Relaxed crystal structures

SbTeI (Pnma), relaxed in r2SCAN:
{"group": "Pnma", "cell": {"a": 9.306, "b": 4.303, "c": 11.288}, "sites": [["Sb", "4c", 0.1056, 0.25, 0.1348], ["Te", "4c", 0.8234, 0.25, 0.0399], ["I", "4c", 0.5282, 0.25, 0.8153]]}

HgSbI (Imma), relaxed in r2SCAN:
{"group": "Imma", "cell": {"a": 8.114, "b": 4.653, "c": 11.045}, "sites": [["Hg", "4c", 0.25, 0.25, 0.25], ["Sb", "4e", 0, 0.25, 0.0797], ["I", "4e", 0, 0.25, 0.6441]]}

IrSbI (P21/c), relaxed in r2SCAN:
{"group": "P2_1/c", "cell": {"a": 6.537, "b": 6.571, "c": 6.572, "beta": 91.55}, "sites": [["Ir", "2a", 0, 0, 0], ["Ir", "2d", 0.5, 0, 0.5], ["Sb", "4e", 0.3758, 0.3692, 0.3722], ["I", "4e", 0.8515, 0.1437, 0.6498]]}
